Relaxed structures: Fddd TiSi2(010) on I4/mmm Ba2SnO4(001)

5 cells of TiSi2(010) on 6 of Ba2SnO4(001), with [30-1] along [010]; the film is strained by +2.4% and −1.0% in the plane and +0.1% along its normal. The learned potential PET-MAD placed the film on the substrate, for up to three pairs of terminations. DFT then relaxed up to 6 Å on each side of the interface, with the rest of the substrate held and the rest of the film rigid, and the same atoms of each slab alone.

The interface (36 Ba, 72 O, 60 Si, 18 Sn and 30 Ti atoms), relaxed in r2SCAN+rVV10:
216
Lattice="-8.2876 0 0 -4.1438 -12.4314 0 0 0 44.8" pbc="T T F"
O -8.292 -12.428 6.897
O -4.148 -12.428 6.897
O -8.292 -8.284 6.897
O -4.148 -8.284 6.897
O -8.292 -4.14 6.897
O -4.148 -4.14 6.897
Ba -10.359 -10.359 6.994
Ba -6.215 -10.359 6.994
Ba -6.215 -6.215 6.994
Ba -2.071 -6.215 6.994
Ba -6.215 -2.072 6.994
Ba -2.071 -2.072 6.994
O -8.29 -10.358 8.939
O -4.146 -10.358 8.939
O -10.362 -8.287 8.938
Sn -8.291 -8.287 8.936
O -6.219 -8.287 8.938
Sn -4.147 -8.287 8.936
O -8.29 -6.214 8.939
O -4.146 -6.214 8.939
Sn -8.291 -4.143 8.936
O -6.219 -4.143 8.938
Sn -4.147 -4.143 8.936
O -2.075 -4.143 8.938
O -8.29 -2.07 8.939
O -4.146 -2.07 8.939
O -6.219 0.001 8.938
Sn -4.147 0.001 8.936
O -2.075 0.001 8.938
Sn -0.004 0.001 8.936
Ba -10.364 -10.36 10.881
Ba -6.22 -10.36 10.881
Ba -6.22 -6.216 10.881
Ba -2.076 -6.216 10.881
Ba -6.22 -2.072 10.881
Ba -2.076 -2.072 10.881
O -8.288 -12.427 11.005
O -4.145 -12.427 11.005
O -8.288 -8.283 11.005
O -4.145 -8.283 11.005
O -8.288 -4.139 11.005
O -4.145 -4.139 11.005
O -10.36 -10.36 13.501
O -6.216 -10.36 13.501
O -6.216 -6.216 13.501
O -2.072 -6.216 13.501
O -6.216 -2.072 13.501
O -2.072 -2.072 13.501
Ba -8.288 -8.288 13.626
Ba -4.144 -8.288 13.626
Ba -8.288 -4.144 13.626
Ba -4.144 -4.144 13.626
Ba -4.144 0 13.626
Ba 0 0 13.626
Sn -10.36 -10.36 15.572
O -8.288 -10.36 15.572
Sn -6.216 -10.36 15.572
O -4.144 -10.36 15.572
O -10.36 -8.288 15.572
O -6.216 -8.288 15.572
O -8.288 -6.216 15.572
Sn -6.216 -6.216 15.572
O -4.144 -6.216 15.572
Sn -2.072 -6.216 15.572
O -6.216 -4.144 15.572
O -2.072 -4.144 15.572
O -8.288 -2.072 15.572
Sn -6.216 -2.072 15.572
O -4.144 -2.072 15.572
Sn -2.072 -2.072 15.572
O -6.216 0 15.572
O -2.072 0 15.572
Ba -8.288 -8.288 17.518
Ba -4.144 -8.288 17.518
Ba -8.288 -4.144 17.518
Ba -4.144 -4.144 17.518
Ba -4.144 0 17.518
Ba 0 0 17.518
O -10.36 -10.36 17.643
O -6.216 -10.36 17.643
O -6.216 -6.216 17.643
O -2.072 -6.216 17.643
O -6.216 -2.072 17.643
O -2.072 -2.072 17.643
O -4.11 -7.975 20.012
O -4.173 -0.325 20.01
Ba -10.364 -10.359 20.247
Ba -6.212 -10.362 20.231
O -8.31 -8.169 20.202
O -8.288 -4.152 20.194
O -8.281 -0.103 20.201
Ba -10.312 -6.16 20.308
Ba -6.259 -6.157 20.315
O -4.152 -4.143 20.292
Ba -6.267 -2.129 20.307
Ba -2.033 -2.131 20.315
O -8.28 -10.506 21.874
O -4.152 -10.213 21.891
Sn -4.137 -8.204 22.015
Sn -4.156 -0.084 22.012
O -6.094 -8.188 22.245
Sn -4.145 -12.418 22.297
Sn -8.293 -8.304 22.294
O -10.479 -8.225 22.33
Sn -8.29 -4.143 22.306
O -8.287 -2.162 22.346
O -6.102 -0.058 22.315
O -2.201 -0.103 22.259
O -8.292 -6.124 22.375
Sn -4.149 -4.144 22.37
O -2.1 -4.13 22.446
O -4.143 -6.187 22.531
O -6.197 -4.157 22.456
O -4.153 -2.1 22.534
Ba -6.226 -10.361 23.964
Ba -10.37 -10.355 24.131
Ba -10.346 -6.262 24.328
Ba -6.232 -2.013 24.328
Ba -6.214 -6.303 24.364
Ba -2.076 -2.002 24.364
O -8.307 -4.115 24.549
O -4.149 -4.147 24.718
O -8.279 -11.841 24.853
O -4.188 -8.877 24.855
O -8.427 -7.656 25.662
O -8.17 -0.651 25.668
Si -8.264 -4.159 26.294
Si -4.678 -11.727 26.558
Si -7.779 -9 26.563
Ti -4.154 -4.147 26.65
Ti -8.216 -11.589 26.694
Ti -4.24 -9.135 26.696
Si -3.999 -6.63 26.958
Si -4.286 -1.664 26.957
Ti -8.319 -6.587 27.272
Ti -8.268 -1.703 27.28
Si -10.368 -10.359 27.663
Si -2.084 -5.297 27.814
Si -6.21 -2.985 27.819
Si -6.134 -7.851 27.953
Si -2.169 -0.431 27.958
Si -2.15 -2.909 28.142
Si -6.165 -5.374 28.16
Si -10.482 -7.874 28.272
Si -6.105 -0.408 28.267
Si -6.223 -10.356 28.387
Ti -4.122 -11.656 29.172
Ti -8.326 -9.058 29.174
Ti -8.301 -4.143 29.275
Ti -4.193 -6.632 29.401
Ti -4.116 -1.651 29.401
Si -8.275 -11.551 29.93
Si -4.174 -9.166 29.928
Si -4.149 -4.142 29.912
Si -8.302 -6.613 29.959
Si -8.291 -1.671 29.967
Si -10.371 -10.358 30.41
Si -6.257 -7.887 30.546
Si -2.084 -5.38 30.532
Si -6.223 -2.908 30.527
Si -2.055 -0.4 30.549
Ti -10.381 -7.882 31.144
Ti -6.205 -0.403 31.145
Ti -6.22 -10.359 31.198
Ti -6.226 -5.389 31.178
Ti -2.071 -2.891 31.182
Si -4.151 -11.603 32.004
Si -8.294 -9.116 32.004
Si -4.151 -6.63 32.004
Si -8.294 -4.144 32.004
Si -4.151 -1.658 32.004
Si -8.294 -11.601 32.587
Si -4.15 -9.115 32.587
Si -8.294 -6.629 32.587
Si -4.15 -4.143 32.587
Si -8.294 -1.656 32.587
Ti -10.368 -10.361 33.346
Ti -6.224 -7.874 33.346
Ti -2.08 -5.388 33.346
Ti -6.224 -2.902 33.346
Ti -2.08 -0.416 33.346
Si -6.223 -10.364 33.98
Si -10.366 -7.878 33.98
Si -6.223 -5.392 33.98
Si -2.079 -2.905 33.98
Si -6.223 -0.419 33.98
Si -4.139 -11.602 34.625
Si -8.282 -9.116 34.625
Si -4.139 -6.63 34.625
Si -8.282 -4.143 34.625
Si -4.139 -1.657 34.625
Ti -8.299 -11.598 35.33
Ti -4.155 -9.112 35.33
Ti -8.299 -6.626 35.33
Ti -4.155 -4.14 35.33
Ti -8.299 -1.653 35.33
Si -10.362 -10.37 36.157
Si -6.218 -7.884 36.157
Si -2.074 -5.398 36.157
Si -6.218 -2.911 36.157
Si -2.074 -0.425 36.157
Si -6.184 -10.286 36.48
Si -10.328 -7.8 36.48
Si -6.184 -5.313 36.48
Si -2.04 -2.827 36.48
Si -6.184 -0.341 36.48
Ti -4.152 -11.638 37.364
Ti -8.295 -9.152 37.364
Ti -4.152 -6.666 37.364
Ti -8.295 -4.179 37.364
Ti -4.152 -1.693 37.364
Si -7.453 -11.674 37.931
Si -3.309 -9.187 37.931
Si -7.453 -6.701 37.931
Si -3.309 -4.215 37.931
Si -7.453 -1.728 37.931

The strained slab of Fddd TiSi2(010) alone (60 Si and 30 Ti atoms), relaxed in r2SCAN+rVV10:
90
Lattice="-8.2876 0 0 -4.1438 -12.4314 0 0 0 25.6" pbc="T T F"
Si -7.704 -9.236 7.141
Si -12.181 -11.709 7.153
Si -3.879 -6.741 7.154
Si -8.03 -4.266 7.159
Si -3.918 -1.742 7.161
Ti -8.305 -11.668 7.694
Ti -4.168 -9.195 7.693
Ti -8.31 -6.717 7.709
Ti -4.17 -4.215 7.692
Ti -8.313 -1.746 7.69
Si -10.37 -10.364 8.428
Si -2.057 -5.379 8.405
Si -6.204 -2.898 8.412
Si -2.057 -0.422 8.399
Si -6.166 -7.826 8.454
Si -6.258 -10.402 8.839
Si -10.434 -7.883 8.801
Si -6.279 -5.388 8.801
Si -2.138 -2.915 8.789
Si -6.279 -0.435 8.771
Ti -8.342 -9.116 9.749
Ti -4.188 -11.606 9.787
Ti -4.192 -6.623 9.79
Ti -8.341 -4.144 9.786
Ti -4.196 -1.657 9.79
Si -8.305 -11.601 10.415
Si -4.156 -9.115 10.419
Si -8.309 -6.633 10.417
Si -4.168 -4.143 10.412
Si -8.31 -1.661 10.409
Si -10.385 -10.359 11.05
Si -2.101 -0.417 11.047
Si -6.247 -7.878 11.06
Si -2.105 -5.389 11.051
Si -6.249 -2.905 11.052
Ti -6.248 -10.353 11.693
Ti -10.391 -7.868 11.693
Ti -6.249 -5.388 11.694
Ti -2.105 -2.899 11.691
Ti -6.248 -0.411 11.686
Si -4.174 -11.599 12.51
Si -8.318 -9.113 12.51
Si -4.174 -6.626 12.51
Si -8.318 -4.14 12.51
Si -4.174 -1.654 12.51
Si -8.318 -11.598 13.093
Si -4.174 -9.112 13.093
Si -8.318 -6.625 13.093
Si -4.174 -4.139 13.093
Si -8.318 -1.653 13.093
Ti -10.391 -10.357 13.852
Ti -6.248 -7.871 13.852
Ti -2.104 -5.385 13.852
Ti -6.248 -2.898 13.852
Ti -2.104 -0.412 13.852
Si -6.246 -10.361 14.486
Si -10.39 -7.874 14.486
Si -6.246 -5.388 14.486
Si -2.102 -2.902 14.486
Si -6.246 -0.416 14.486
Si -4.162 -11.599 15.131
Si -8.306 -9.112 15.131
Si -4.162 -6.626 15.131
Si -8.306 -4.14 15.131
Si -4.162 -1.653 15.131
Ti -8.323 -11.595 15.835
Ti -4.179 -9.109 15.835
Ti -8.323 -6.622 15.835
Ti -4.179 -4.136 15.835
Ti -8.323 -1.65 15.835
Si -10.385 -10.367 16.662
Si -6.241 -7.88 16.662
Si -2.097 -5.394 16.662
Si -6.241 -2.908 16.662
Si -2.097 -0.422 16.662
Si -6.207 -10.282 16.986
Si -10.351 -7.796 16.986
Si -6.207 -5.31 16.986
Si -2.063 -2.824 16.986
Si -6.207 -0.337 16.986
Ti -4.175 -11.635 17.87
Ti -8.319 -9.149 17.87
Ti -4.175 -6.662 17.87
Ti -8.319 -4.176 17.87
Ti -4.175 -1.69 17.87
Si -7.476 -11.67 18.436
Si -3.332 -9.184 18.436
Si -7.476 -6.697 18.436
Si -3.332 -4.211 18.436
Si -7.476 -1.725 18.436
